Relaxed structures: R3c Ag3AsSe3(11-20) on P-3m1 BaMg2P2(10-11)

2 cells of Ag3AsSe3(11-20) on 3 of BaMg2P2(10-11), with [1-102] along [2-1-1-3]; the film is strained by +1.0% and −3.8% in the plane and +1.8% along its normal. The learned potential PET-MAD placed the film on the substrate, for up to three pairs of terminations. DFT then relaxed up to 6 Å on each side of the interface, with the rest of the substrate held and the rest of the film rigid, and the same atoms of each slab alone.

The interface (48 Ag, 16 As, 21 Ba, 42 Mg, 42 P and 48 Se atoms), relaxed in r2SCAN+rVV10:
217
Lattice="2.175 8.4632 0 -13.0501 0 0 0 0 60.48" pbc="T T F"
Mg -8.7 3.185 7.611
Mg -4.349 3.185 7.611
Mg 0.001 3.185 7.611
P -10.873 4.409 8.004
P -6.523 4.409 8.004
P -2.173 4.409 8.004
Ba -8.697 6.896 8.113
Ba -4.348 6.896 8.113
Ba 0.003 6.896 8.113
P -8.7 0.82 8.454
P -4.35 0.82 8.454
P 0 0.82 8.454
Mg -10.874 1.991 9.278
Mg -6.524 1.991 9.278
Mg -2.174 1.991 9.278
Mg -10.875 4.851 10.591
Mg -6.525 4.851 10.591
Mg -2.175 4.851 10.591
P -8.701 6.1 11.345
P -4.351 6.1 11.345
P -0.001 6.1 11.345
Ba -8.7 0.071 11.597
Ba -4.35 0.071 11.597
Ba 0 0.071 11.597
P -10.876 2.526 11.811
P -6.526 2.526 11.811
P -2.176 2.526 11.811
Mg -8.7 3.758 12.555
Mg -4.35 3.758 12.555
Mg 0 3.758 12.555
Mg -8.7 6.539 13.977
Mg -4.35 6.539 13.977
Mg 0 6.539 13.977
P -10.875 7.778 14.764
P -6.525 7.778 14.764
P -2.175 7.778 14.764
Ba -10.875 1.756 14.953
Ba -6.525 1.756 14.953
Ba -2.175 1.756 14.953
P -8.7 4.196 15.142
P -4.35 4.196 15.142
P 0 4.196 15.142
Mg -10.875 5.435 15.928
Mg -6.525 5.435 15.928
Mg -2.175 5.435 15.928
Mg -10.875 8.216 17.35
Mg -6.525 8.216 17.35
Mg -2.175 8.216 17.35
P -10.875 0.991 18.137
P -6.525 0.991 18.137
P -2.175 0.991 18.137
Ba -8.7 3.432 18.326
Ba -4.35 3.432 18.326
Ba 0 3.432 18.326
P -10.875 5.873 18.515
P -6.525 5.873 18.515
P -2.175 5.873 18.515
Mg -8.7 7.112 19.302
Mg -4.35 7.112 19.302
Mg 0 7.112 19.302
Mg -10.875 1.43 20.724
Mg -6.525 1.43 20.724
Mg -2.175 1.43 20.724
P -8.7 2.668 21.511
P -4.35 2.668 21.511
P 0 2.668 21.511
Ba -10.875 5.109 21.7
Ba -6.525 5.109 21.7
Ba -2.175 5.109 21.7
P -8.7 7.55 21.888
P -4.35 7.55 21.888
P 0 7.55 21.888
Mg -8.7 0.326 22.675
Mg -4.35 0.326 22.675
Mg 0 0.326 22.675
Mg -8.7 3.107 24.097
Mg -4.35 3.107 24.097
Mg 0 3.107 24.097
P -2.164 4.341 24.829
P -10.872 4.34 24.883
P -6.546 4.332 24.857
Ba -4.359 6.826 24.998
Ba -8.711 6.833 25.077
Ba 0.005 6.805 25.1
P -8.694 0.755 25.303
P -4.349 0.767 25.283
P -0.012 0.767 25.318
Mg -6.53 1.974 26.021
Mg -2.191 2.012 26.004
Mg -10.855 1.966 26.057
Mg -10.971 4.852 27.43
Mg -6.5 4.908 27.355
Mg -2.132 4.886 27.364
P -4.321 6.123 27.973
P -8.73 6.128 28.185
P -0.015 6.036 28.303
Ba -4.397 0.01 28.554
P -10.887 2.458 28.604
P -6.522 2.546 28.612
P -2.225 2.594 28.567
Ba -0.11 0.043 28.706
Ba -6.417 8.4 28.88
Mg -8.734 3.723 29.117
Mg -4.378 3.955 29.245
Mg -0.011 3.694 29.408
Ag -8.914 6.377 30.591
Ag -5.988 2.384 31.013
Ag -2.679 2.477 30.966
Se -4.9 6.095 30.995
Ag -10.296 2.179 31.132
Se -1.042 7.948 31.474
Se 0.261 1.708 31.579
Ag -2.511 5.52 31.649
Se -8.266 3.783 31.704
Ag 1.232 7.455 32.475
Se -8.069 0.421 32.759
Se -4.341 2.662 32.993
Se -0.422 4.752 32.999
As -6.087 6.49 33.147
Se -9.45 6.916 33.076
As -4.535 0.273 33.347
As -9.781 4.512 33.437
As -0.846 2.433 33.599
Ag -10.113 1.22 33.968
Ag -2.284 5.673 34.56
Se -0.62 8.311 34.995
Se -8.134 3.977 35.106
Ag 0.634 5.808 35.131
Se -4.668 6.361 35.116
Ag -7.157 1.271 35.178
Se -12.133 2.14 35.215
Ag -4.853 3.788 35.473
Ag -10.105 8.023 35.558
Ag -2.41 1.922 36.404
Ag -7.847 6.154 36.404
Ag -9.846 3.602 36.907
Ag -2.234 7.834 36.907
Se -9.57 0.138 37.01
Se -1.958 4.37 37.01
Se -5.529 1.947 37.183
Se -10.966 6.178 37.183
Ag 0.196 3.227 37.728
Ag -5.241 7.459 37.728
Se -1.589 0.602 38.762
Se -7.027 4.834 38.762
As -7.166 2.416 38.913
As 0.447 6.648 38.913
As -10.971 0.296 38.993
As -3.358 4.528 38.993
Se -10.835 2.714 39.145
Se -3.223 6.946 39.145
Ag -3.608 1.121 40.18
Ag -9.045 5.352 40.18
Se -1.723 4.067 40.727
Se -7.16 8.299 40.727
Se -5.769 2.251 40.898
Se -11.206 6.483 40.898
Ag -0.603 1.492 41
Ag -6.04 5.723 41
Ag -11.654 4.032 41.502
Ag -4.042 8.264 41.502
Ag -8.935 1.922 42.182
Ag -1.322 6.154 42.182
Ag -3.321 3.602 42.686
Ag -8.759 7.834 42.686
Se -3.045 0.138 42.788
Se -8.483 4.37 42.788
Se -12.054 1.947 42.961
Se -4.441 6.178 42.961
Ag -6.329 3.227 43.506
Ag 1.284 7.459 43.506
Se -8.114 0.602 44.54
Se -0.502 4.834 44.54
As -0.64 2.416 44.691
As -6.078 6.648 44.691
As -4.446 0.296 44.771
As -9.883 4.528 44.771
Se -4.31 2.714 44.924
Se -9.748 6.946 44.924
Ag -10.133 1.121 45.958
Ag -2.52 5.352 45.958
Se -8.248 4.067 46.505
Se -0.635 8.299 46.505
Se -12.294 2.251 46.676
Se -4.681 6.483 46.676
Ag -7.128 1.492 46.778
Ag 0.485 5.723 46.778
Ag -5.13 4.032 47.28
Ag -10.567 8.264 47.28
Ag -2.684 2.16 47.798
Ag -8.121 6.392 47.798
Ag -9.704 3.03 48.356
Ag -2.091 7.262 48.356
Se -5.427 1.737 48.626
Se -10.864 5.969 48.626
Se -9.421 0.148 48.816
Se -1.808 4.38 48.816
Ag 0.517 3.368 49.323
Ag -4.92 7.6 49.323
Se -1.19 0.618 49.808
Se -6.628 4.85 49.808
As -6.864 2.503 50.443
As 0.749 6.734 50.443
Ag -3.503 1.16 50.793
Ag -8.941 5.392 50.793
As -10.743 0.407 50.92
Se -10.533 2.834 50.892
As -3.131 4.639 50.92
Se -2.921 7.065 50.892
Ag -1.056 2.19 51.741
Ag -6.493 6.422 51.741
Ag -6.93 0.103 52.176
Ag 0.682 4.335 52.176
Se -5.343 2.226 52.251
Se -10.781 6.458 52.251
Se -9.41 0.061 52.895
Se -1.797 4.293 52.895

The strained slab of R3c Ag3AsSe3(11-20) alone (48 Ag, 16 As and 48 Se atoms), relaxed in r2SCAN+rVV10:
112
Lattice="2.175 8.4632 0 -13.0501 0 0 0 0 35.84" pbc="T T F"
Se -12.089 2.231 6.878
Se -4.476 6.461 6.878
Se -2.597 0.155 7.508
Se -8.033 4.386 7.509
Ag -9.61 2.259 7.608
Ag -1.997 6.489 7.609
Ag -11.363 0.116 8.013
Ag -3.751 4.346 8.015
As -0.412 2.568 8.817
As -5.845 6.799 8.818
Se -7.786 0.766 8.871
Se -0.172 4.998 8.871
Ag -6.193 3.336 8.973
Ag 1.42 7.568 8.97
As -4.133 0.438 9.306
As -9.571 4.669 9.306
Se -9.306 7.005 9.95
Se -3.868 2.773 9.951
Ag -9.791 1.308 10.433
Ag -2.178 5.54 10.434
Se -12.135 2.277 10.921
Se -4.521 6.509 10.923
Se -8.156 3.887 11.132
Se -0.543 8.117 11.132
Ag -6.978 0.89 11.431
Ag 0.635 5.118 11.432
Ag 0.017 0.061 11.922
Ag -5.419 4.294 11.924
Ag -2.402 1.954 12.476
Ag -7.84 6.186 12.476
Ag -9.839 3.634 12.98
Ag -2.226 7.866 12.98
Se -9.563 0.17 13.082
Se -1.95 4.402 13.082
Se -5.521 1.979 13.256
Se -10.959 6.211 13.256
Ag 0.203 3.259 13.801
Ag -5.234 7.491 13.801
Se -1.582 0.635 14.835
Se -7.02 4.866 14.835
As -7.158 2.449 14.985
As 0.454 6.68 14.985
As -10.963 0.329 15.066
As -3.351 4.56 15.066
Se -10.828 2.746 15.218
Se -3.215 6.978 15.218
Ag -3.6 1.153 16.253
Ag -9.038 5.385 16.253
Se -1.716 4.1 16.799
Se -7.153 8.331 16.799
Se -5.761 2.284 16.971
Se -11.199 6.515 16.971
Ag -0.596 1.524 17.072
Ag -6.033 5.756 17.072
Ag -11.647 4.064 17.574
Ag -4.035 8.296 17.574
Ag -8.928 1.954 18.255
Ag -1.315 6.186 18.255
Ag -3.314 3.634 18.758
Ag -8.751 7.866 18.758
Se -3.038 0.17 18.86
Se -8.475 4.402 18.86
Se -12.047 1.979 19.034
Se -4.434 6.211 19.034
Ag -6.322 3.259 19.579
Ag 1.291 7.491 19.579
Se -8.107 0.635 20.613
Se -0.495 4.866 20.613
As -4.438 0.329 20.844
As -0.633 2.449 20.763
As -9.876 4.56 20.844
As -6.071 6.68 20.763
Se -4.303 2.746 20.996
Se -9.74 6.978 20.996
Ag -10.126 1.153 22.031
Ag -2.513 5.385 22.031
Se -8.241 4.1 22.577
Se -0.628 8.331 22.577
Se -12.286 2.284 22.749
Se -4.674 6.515 22.749
Ag -7.121 1.524 22.851
Ag 0.492 5.756 22.851
Ag -5.122 4.064 23.352
Ag -10.56 8.296 23.352
Ag -2.676 2.193 23.87
Ag -8.114 6.424 23.87
Ag -9.696 3.062 24.429
Ag -2.084 7.294 24.429
Se -5.419 1.769 24.698
Se -10.857 6.001 24.698
Se -9.414 0.181 24.889
Se -1.801 4.412 24.889
Ag 0.524 3.401 25.396
Ag -4.913 7.632 25.396
Se -1.183 0.65 25.881
Se -6.62 4.882 25.881
As -6.857 2.535 26.516
As 0.756 6.766 26.516
Ag -3.496 1.193 26.865
Ag -8.934 5.424 26.865
As -10.736 0.44 26.993
Se -10.526 2.866 26.964
As -3.123 4.671 26.993
Se -2.913 7.098 26.964
Ag -1.048 2.222 27.814
Ag -6.486 6.454 27.814
Ag -6.923 0.135 28.248
Ag 0.689 4.367 28.248
Se -5.336 2.259 28.324
Se -10.774 6.49 28.324
Se -9.403 0.093 28.968
Se -1.79 4.325 28.968
